Relaxed structures: P4/mmm TiAl(110) on P-62m SrP(10-10)

6 cells of TiAl(110) on 2 of SrP(10-10), with [001] along [1-210]; the film is strained by +1.2% and −0.8% in the plane and −0.1% along its normal. The learned potential PET-MAD placed the film on the substrate, for up to three pairs of terminations. DFT then relaxed up to 6 Å on each side of the interface, with the rest of the substrate held and the rest of the film rigid, and the same atoms of each slab alone.

The interface (36 Al, 48 P, 48 Sr and 36 Ti atoms), relaxed in r2SCAN+rVV10:
168
Lattice="0 8.0547 0 -12.0537 0 0 0 0 51.2" pbc="T T F"
Sr -9.039 5.834 6.713
Sr -3.013 5.834 6.713
P -10.937 8.027 6.905
P -7.145 8.034 6.904
P -4.91 8.027 6.905
P -1.118 8.034 6.904
Sr -6.026 2.644 7
Sr 0.001 2.644 7
P -10.174 4.026 9.029
P -7.906 4.023 9.028
P -4.148 4.026 9.029
P -1.88 4.023 9.028
Sr -9.04 1.116 9.105
Sr -3.014 1.116 9.105
Sr -6.029 6.464 9.183
Sr -0.002 6.464 9.183
Sr -6.027 2.801 11.247
Sr 0 2.801 11.247
P -10.9 0 11.448
P -7.181 0 11.448
P -4.873 0 11.448
P -1.154 0 11.448
Sr -9.04 5.479 11.638
Sr -3.013 5.479 11.638
Sr -9.04 1.452 13.583
Sr -3.013 1.452 13.583
P -10.9 4.027 13.773
P -7.181 4.027 13.773
P -4.873 4.027 13.773
P -1.154 4.027 13.773
Sr -6.027 6.828 13.973
Sr 0 6.828 13.973
P -10.162 0 16.098
P -7.919 0 16.098
P -4.135 0 16.098
P -1.892 0 16.098
Sr -6.027 2.453 16.098
Sr 0 2.453 16.098
Sr -9.04 5.151 16.098
Sr -3.013 5.151 16.098
Sr -6.027 6.828 18.223
Sr 0 6.828 18.223
P -10.9 4.027 18.423
P -7.181 4.027 18.423
P -4.873 4.027 18.423
P -1.154 4.027 18.423
Sr -9.04 1.452 18.613
Sr -3.013 1.452 18.613
Sr -9.04 5.479 20.559
Sr -3.013 5.479 20.559
P -10.9 0 20.749
P -7.181 0 20.749
P -4.873 0 20.749
P -1.154 0 20.749
Sr -6.027 2.801 20.949
Sr 0 2.801 20.949
Sr -9.04 1.123 23.074
Sr -3.013 1.123 23.074
P -10.162 4.027 23.074
P -7.919 4.027 23.074
P -4.135 4.027 23.074
P -1.892 4.027 23.074
Sr -6.027 6.481 23.074
Sr 0 6.481 23.074
Sr -6.027 2.801 25.198
Sr 0 2.801 25.198
P -10.9 0 25.399
P -7.181 0 25.399
P -4.873 0 25.399
P -1.154 0 25.399
Sr -9.04 5.479 25.589
Sr -3.013 5.479 25.589
Sr -9.04 1.452 27.534
Sr -3.013 1.452 27.534
P -10.9 4.027 27.724
P -7.181 4.027 27.724
P -4.873 4.027 27.724
P -1.154 4.027 27.724
Sr 0 6.801 27.833
Sr -6.027 6.818 27.864
P -10.141 8.016 29.833
P -1.912 8.016 29.833
P -7.88 8.025 29.949
P -4.172 8.025 29.949
Sr 0.001 2.478 30.047
Sr -9.088 5.171 30.08
Sr -2.964 5.171 30.081
Sr -6.026 2.521 30.257
Sr 0.001 6.991 31.899
Sr -6.026 6.564 31.997
Sr -9.194 1.485 32.16
Sr -2.857 1.484 32.161
P -10.966 4.104 32.511
P -1.083 4.103 32.511
P -7.836 4.086 32.997
P -4.211 4.087 32.998
Ti -12.051 2.19 34.365
Ti -12.05 5.678 34.529
Al -9.912 3.964 34.733
Al -2.135 3.965 34.733
Al -6.023 4.113 34.696
Ti -8.075 6.069 34.687
Ti -3.971 6.069 34.686
Al -10.146 7.984 34.69
Al -1.9 7.985 34.69
Al -6.023 0.019 34.765
Ti -7.866 2.056 34.795
Ti -4.18 2.057 34.796
Ti -10.065 1.978 36.622
Ti -1.98 1.978 36.622
Al -12.05 3.947 36.596
Ti -10.08 5.998 36.644
Ti -1.966 5.998 36.645
Al -12.05 8.035 36.55
Al -8.062 8.032 36.649
Al -3.984 8.032 36.649
Ti -6.023 2.062 36.718
Al -8.034 4.043 36.706
Al -4.012 4.043 36.706
Ti -6.023 6.029 36.687
Ti -12.05 1.994 38.644
Ti -8.046 1.97 38.639
Ti -4 1.97 38.639
Al -10.042 3.998 38.6
Al -2.003 3.998 38.6
Ti -12.05 6.008 38.642
Al -10.061 8.036 38.607
Al -6.023 8.038 38.632
Al -1.985 8.036 38.607
Al -6.023 4.033 38.657
Ti -8.048 6.053 38.654
Ti -3.998 6.053 38.654
Ti -10.04 1.996 40.593
Ti -6.022 1.996 40.593
Ti -2.004 1.996 40.593
Al -12.05 4.01 40.596
Al -8.032 4.01 40.596
Al -4.014 4.01 40.596
Ti -10.04 6.024 40.593
Ti -6.022 6.024 40.593
Ti -2.004 6.024 40.593
Al -12.05 8.037 40.596
Al -8.032 8.037 40.596
Al -4.014 8.037 40.596
Ti -12.047 1.995 42.555
Ti -8.03 1.995 42.555
Ti -4.012 1.995 42.555
Al -10.04 4.009 42.596
Al -6.022 4.009 42.596
Al -2.004 4.009 42.596
Ti -12.047 6.022 42.555
Ti -8.03 6.022 42.555
Ti -4.012 6.022 42.555
Al -10.04 8.037 42.596
Al -6.022 8.037 42.596
Al -2.004 8.037 42.596
Ti -10.044 1.996 44.523
Ti -6.026 1.996 44.523
Ti -2.008 1.996 44.523
Al -12.052 4.008 44.524
Al -8.034 4.008 44.524
Al -4.016 4.008 44.524
Ti -10.044 6.024 44.523
Ti -6.026 6.024 44.523
Ti -2.008 6.024 44.523
Al -12.052 8.035 44.524
Al -8.034 8.035 44.524
Al -4.016 8.035 44.524

The strained slab of P4/mmm TiAl(110) alone (36 Al and 36 Ti atoms), relaxed in r2SCAN+rVV10:
72
Lattice="0 8.0547 0 -12.0537 0 0 0 0 23.04" pbc="T T F"
Ti -12.051 1.999 6.627
Ti -8.031 1.999 6.627
Ti -4.013 1.999 6.627
Al -10.04 4.013 6.621
Al -6.022 4.013 6.622
Al -2.004 4.013 6.622
Ti -12.05 6.027 6.627
Ti -8.031 6.027 6.627
Ti -4.014 6.027 6.627
Al -10.04 8.04 6.621
Al -6.022 8.04 6.621
Al -2.004 8.04 6.622
Al -12.048 4.013 8.524
Al -8.03 4.013 8.524
Al -4.012 4.013 8.524
Al -12.048 8.04 8.524
Al -8.03 8.04 8.524
Al -4.012 8.04 8.524
Ti -10.038 2 8.591
Ti -6.021 2 8.591
Ti -2.003 2 8.59
Ti -10.039 6.027 8.59
Ti -6.021 6.027 8.59
Ti -2.002 6.027 8.591
Ti -12.046 2 10.547
Ti -8.029 2 10.547
Ti -4.011 2 10.547
Al -10.038 4.013 10.532
Al -6.02 4.013 10.532
Al -2.002 4.013 10.532
Ti -12.046 6.027 10.547
Ti -8.029 6.027 10.547
Ti -4.011 6.027 10.547
Al -10.038 8.041 10.532
Al -6.02 8.041 10.532
Al -2.002 8.041 10.532
Ti -10.037 2 12.495
Ti -6.019 2 12.495
Ti -2.001 2 12.495
Al -12.046 4.013 12.498
Al -8.028 4.013 12.498
Al -4.011 4.013 12.498
Ti -10.037 6.027 12.495
Ti -6.019 6.027 12.495
Ti -2.001 6.027 12.495
Al -12.046 8.04 12.498
Al -8.028 8.04 12.498
Al -4.011 8.04 12.498
Ti -12.044 1.999 14.457
Ti -8.026 1.999 14.457
Ti -4.008 1.999 14.457
Al -10.036 4.013 14.498
Al -6.019 4.013 14.498
Al -2.001 4.013 14.498
Ti -12.044 6.026 14.457
Ti -8.026 6.026 14.457
Ti -4.008 6.026 14.457
Al -10.036 8.04 14.498
Al -6.019 8.04 14.498
Al -2.001 8.04 14.498
Ti -10.04 2 16.425
Ti -6.022 2 16.425
Ti -2.005 2 16.425
Al -12.048 4.011 16.426
Al -8.03 4.011 16.426
Al -4.013 4.011 16.426
Ti -10.04 6.027 16.425
Ti -6.022 6.027 16.425
Ti -2.005 6.027 16.425
Al -12.048 8.039 16.426
Al -8.03 8.039 16.426
Al -4.013 8.039 16.426
